Relaxed structures from a DFT study of the reaction Ge2H6(g) → GeH3* + GeH3* (dissociative adsorption) at the two atoms of one dimer (bare Si and bare Si) on otherwise H-covered Si(001)-2×1, with one Sn atom in the nearest like top site that isn't bonded to the site

They can include metastable forms and reference structures, such as a clean host or a free molecule. Learned potentials proposed many of the starting structures, and made any amorphous part.

A slab (Ge2H52Si111Sn), relaxed in r2SCAN+rVV10 with the first 64 atoms held:
166
Lattice="15.3748 0 0 0 15.3748 0 0 0 27.5" pbc="T T F"
H 1.922 0.789 6
H 5.766 0.789 6
H 9.609 0.789 6
H 13.453 0.789 6
H 1.922 3.055 6
H 5.766 3.055 6
H 9.609 3.055 6
H 13.453 3.055 6
H 1.922 4.633 6
H 5.766 4.633 6
H 9.609 4.633 6
H 13.453 4.633 6
H 1.922 6.899 6
H 5.766 6.899 6
H 9.609 6.899 6
H 13.453 6.899 6
H 1.922 8.476 6
H 5.766 8.476 6
H 9.609 8.476 6
H 13.453 8.476 6
H 1.922 10.742 6
H 5.766 10.742 6
H 9.609 10.742 6
H 13.453 10.742 6
H 1.922 12.32 6
H 5.766 12.32 6
H 9.609 12.32 6
H 13.453 12.32 6
H 1.922 14.586 6
H 5.766 14.586 6
H 9.609 14.586 6
H 13.453 14.586 6
Si 1.922 1.922 6.968
Si 5.766 1.922 6.968
Si 9.609 1.922 6.968
Si 13.453 1.922 6.968
Si 1.922 5.766 6.968
Si 5.766 5.766 6.968
Si 9.609 5.766 6.968
Si 13.453 5.766 6.968
Si 1.922 9.609 6.968
Si 5.766 9.609 6.968
Si 9.609 9.609 6.968
Si 13.453 9.609 6.968
Si 1.922 13.453 6.968
Si 5.766 13.453 6.968
Si 9.609 13.453 6.968
Si 13.453 13.453 6.968
Si 0 1.922 8.327
Si 3.844 1.922 8.327
Si 7.687 1.922 8.327
Si 11.531 1.922 8.327
Si 0 5.766 8.327
Si 3.844 5.766 8.327
Si 7.687 5.766 8.327
Si 11.531 5.766 8.327
Si 0 9.609 8.327
Si 3.844 9.609 8.327
Si 7.687 9.609 8.327
Si 11.531 9.609 8.327
Si 0 13.453 8.327
Si 3.844 13.453 8.327
Si 7.687 13.453 8.327
Si 11.531 13.453 8.327
Si 7.661 0.001 9.688
Si 11.562 0.001 9.683
Si 15.345 0 9.678
Si 3.879 3.844 9.688
Si 7.654 3.842 9.685
Si 11.56 3.841 9.687
Si 15.337 3.845 9.686
Si 3.874 7.69 9.681
Si 7.666 7.687 9.689
Si 11.566 7.688 9.683
Si 15.344 7.689 9.681
Si 3.873 11.53 9.685
Si 7.65 11.531 9.681
Si 11.563 11.53 9.681
Si 15.336 11.53 9.685
Si 3.876 15.373 9.682
Si 9.605 11.53 10.949
Si 1.922 0.003 10.955
Si 9.615 0.007 10.97
Si 1.921 3.847 10.958
Si 9.604 3.832 10.963
Si 1.923 7.691 10.959
Si 9.619 7.676 10.972
Si 1.918 11.532 10.958
Si 5.77 3.845 11.134
Si 13.447 3.849 11.132
Si 5.765 7.697 11.116
Si 13.459 7.691 11.119
Si 5.763 11.531 11.126
Si 13.447 11.524 11.128
Si 5.764 15.368 11.121
Si 13.458 15.373 11.112
Si 1.92 1.924 12.272
Si 9.61 1.925 12.301
Si 9.651 5.745 12.287
Si 1.919 5.769 12.274
Si 1.917 9.612 12.277
Si 9.642 9.611 12.276
Si 9.616 13.447 12.267
Si 1.918 13.457 12.27
Si 5.756 1.91 12.525
Si 13.457 1.912 12.513
Si 5.756 5.787 12.519
Si 13.439 5.779 12.526
Si 5.761 9.61 12.533
Si 13.429 9.602 12.531
Si 5.767 13.448 12.531
Si 13.452 13.455 12.512
Si 7.795 5.826 13.733
Si 7.775 1.837 13.768
Si 0.106 1.923 13.763
Si 3.73 1.922 13.768
Si 11.446 1.92 13.774
Si 0.099 5.769 13.758
Si 3.731 5.772 13.772
Si 11.436 5.848 13.806
Si 11.415 9.529 13.803
Si 0.091 9.61 13.756
Si 3.728 9.618 13.78
Si 7.802 9.656 13.768
Si 7.806 13.425 13.761
Si 11.431 13.444 13.757
Si 0.101 13.459 13.757
Si 3.73 13.459 13.764
Si 8.729 7.73 14.698
Si 0.711 0.002 14.983
Si 3.119 0.002 14.987
Si 0.711 3.849 14.98
Si 3.121 3.846 14.985
Si 11.054 3.87 15.026
Si 0.689 7.691 14.981
Si 3.094 7.693 14.981
Si 0.691 11.533 14.974
Si 3.094 11.547 14.981
Si 8.464 11.54 14.99
Si 10.867 11.506 14.969
Si 8.417 15.321 14.987
Si 10.826 15.363 14.983
Sn 8.44 3.841 15.232
Si 11.031 7.691 15.283
H 0.175 0 16.377
H 3.656 0 16.381
H 0.18 3.847 16.376
H 3.656 3.848 16.381
H 11.715 3.843 16.364
H 5.963 6.377 16.424
H 0.165 7.689 16.379
H 3.607 7.688 16.387
H 8.063 7.686 16.377
H 0.167 11.534 16.372
H 7.93 11.538 16.385
H 11.379 11.537 16.373
H 3.594 11.573 16.388
H 7.878 15.329 16.381
H 11.355 15.352 16.38
H 5.595 10.146 16.461
H 7.769 3.889 16.815
Ge 6.795 7.313 17.288
Ge 5.811 9.441 17.788
H 7.437 6.561 18.448
H 4.486 9.247 18.505
H 6.777 10.228 18.658

A slab (Ge2H52Si111Sn), relaxed in r2SCAN+rVV10 with the first 64 atoms held:
166
Lattice="15.3748 0 0 0 15.3748 0 0 0 27.5" pbc="T T F"
H 1.922 0.789 6
H 5.766 0.789 6
H 9.609 0.789 6
H 13.453 0.789 6
H 1.922 3.055 6
H 5.766 3.055 6
H 9.609 3.055 6
H 13.453 3.055 6
H 1.922 4.633 6
H 5.766 4.633 6
H 9.609 4.633 6
H 13.453 4.633 6
H 1.922 6.899 6
H 5.766 6.899 6
H 9.609 6.899 6
H 13.453 6.899 6
H 1.922 8.476 6
H 5.766 8.476 6
H 9.609 8.476 6
H 13.453 8.476 6
H 1.922 10.742 6
H 5.766 10.742 6
H 9.609 10.742 6
H 13.453 10.742 6
H 1.922 12.32 6
H 5.766 12.32 6
H 9.609 12.32 6
H 13.453 12.32 6
H 1.922 14.586 6
H 5.766 14.586 6
H 9.609 14.586 6
H 13.453 14.586 6
Si 1.922 1.922 6.968
Si 5.766 1.922 6.968
Si 9.609 1.922 6.968
Si 13.453 1.922 6.968
Si 1.922 5.766 6.968
Si 5.766 5.766 6.968
Si 9.609 5.766 6.968
Si 13.453 5.766 6.968
Si 1.922 9.609 6.968
Si 5.766 9.609 6.968
Si 9.609 9.609 6.968
Si 13.453 9.609 6.968
Si 1.922 13.453 6.968
Si 5.766 13.453 6.968
Si 9.609 13.453 6.968
Si 13.453 13.453 6.968
Si 0 1.922 8.327
Si 3.844 1.922 8.327
Si 7.687 1.922 8.327
Si 11.531 1.922 8.327
Si 0 5.766 8.327
Si 3.844 5.766 8.327
Si 7.687 5.766 8.327
Si 11.531 5.766 8.327
Si 0 9.609 8.327
Si 3.844 9.609 8.327
Si 7.687 9.609 8.327
Si 11.531 9.609 8.327
Si 0 13.453 8.327
Si 3.844 13.453 8.327
Si 7.687 13.453 8.327
Si 11.531 13.453 8.327
Si 7.661 0.001 9.688
Si 11.564 0 9.685
Si 15.346 -0.001 9.679
Si 3.874 3.843 9.686
Si 7.651 3.841 9.68
Si 11.561 3.843 9.689
Si 15.336 3.845 9.687
Si 3.874 7.69 9.681
Si 7.671 7.686 9.692
Si 11.568 7.687 9.689
Si 15.343 7.689 9.683
Si 3.87 11.532 9.681
Si 7.647 11.534 9.674
Si 11.568 11.531 9.68
Si 15.338 11.53 9.685
Si 3.876 15.373 9.682
Si 9.603 11.541 10.932
Si 1.923 0 10.958
Si 9.614 0.007 10.97
Si 1.917 3.845 10.959
Si 9.598 3.83 10.957
Si 1.922 7.688 10.96
Si 9.624 7.673 10.986
Si 1.918 11.532 10.958
Si 5.767 3.838 11.126
Si 13.449 3.851 11.137
Si 5.768 7.695 11.113
Si 13.46 7.691 11.129
Si 5.76 11.539 11.115
Si 13.451 11.525 11.133
Si 5.765 15.369 11.12
Si 13.46 15.37 11.116
Si 1.92 1.922 12.273
Si 9.606 1.927 12.297
Si 9.638 5.734 12.303
Si 1.916 5.766 12.277
Si 1.921 9.611 12.274
Si 9.643 9.629 12.266
Si 9.616 13.447 12.265
Si 1.923 13.453 12.274
Si 5.755 1.91 12.524
Si 13.461 1.912 12.516
Si 5.746 5.777 12.508
Si 13.45 5.78 12.542
Si 5.755 9.618 12.512
Si 13.449 9.605 12.542
Si 5.767 13.449 12.529
Si 13.459 13.453 12.521
Si 7.773 1.844 13.767
Si 0.109 1.922 13.768
Si 3.73 1.92 13.767
Si 11.443 1.917 13.766
Si 0.109 5.771 13.779
Si 3.732 5.765 13.765
Si 7.76 5.8 13.755
Si 11.436 5.813 13.814
Si 0.112 9.608 13.773
Si 3.736 9.616 13.765
Si 11.42 9.574 13.794
Si 7.782 9.697 13.752
Si 7.806 13.429 13.759
Si 11.43 13.45 13.758
Si 0.111 13.452 13.768
Si 3.735 13.453 13.768
Si 8.741 7.745 14.509
Si 0.717 0 14.988
Si 3.125 -0.001 14.989
Si 0.717 3.844 14.99
Si 3.127 3.843 14.987
Si 11.046 3.844 15.046
Si 0.741 7.692 14.991
Si 3.144 7.691 14.981
Si 0.719 11.531 14.99
Si 3.127 11.534 14.989
Si 10.857 11.526 14.988
Si 8.453 11.553 15.006
Si 8.413 15.326 14.983
Si 10.822 15.367 14.981
Si 10.94 7.704 15.173
Sn 8.434 3.829 15.265
H 0.182 -0.001 16.381
H 3.663 0.001 16.382
H 0.188 3.838 16.387
H 3.668 3.844 16.378
H 11.721 3.788 16.375
H 0.246 7.702 16.397
H 3.685 7.69 16.373
H 0.186 11.534 16.384
H 3.667 11.531 16.381
H 7.894 11.528 16.389
H 11.38 11.55 16.386
H 7.875 15.331 16.376
H 11.354 15.359 16.376
H 13.387 5.992 16.577
H 7.752 3.858 16.838
H 10.059 5.501 17.736
H 13.363 8.216 17.669
Ge 13.119 6.727 17.889
Ge 10.88 6.356 18.696
H 14.138 6.219 18.914
H 10.159 7.685 18.889
H 10.929 5.633 20.043
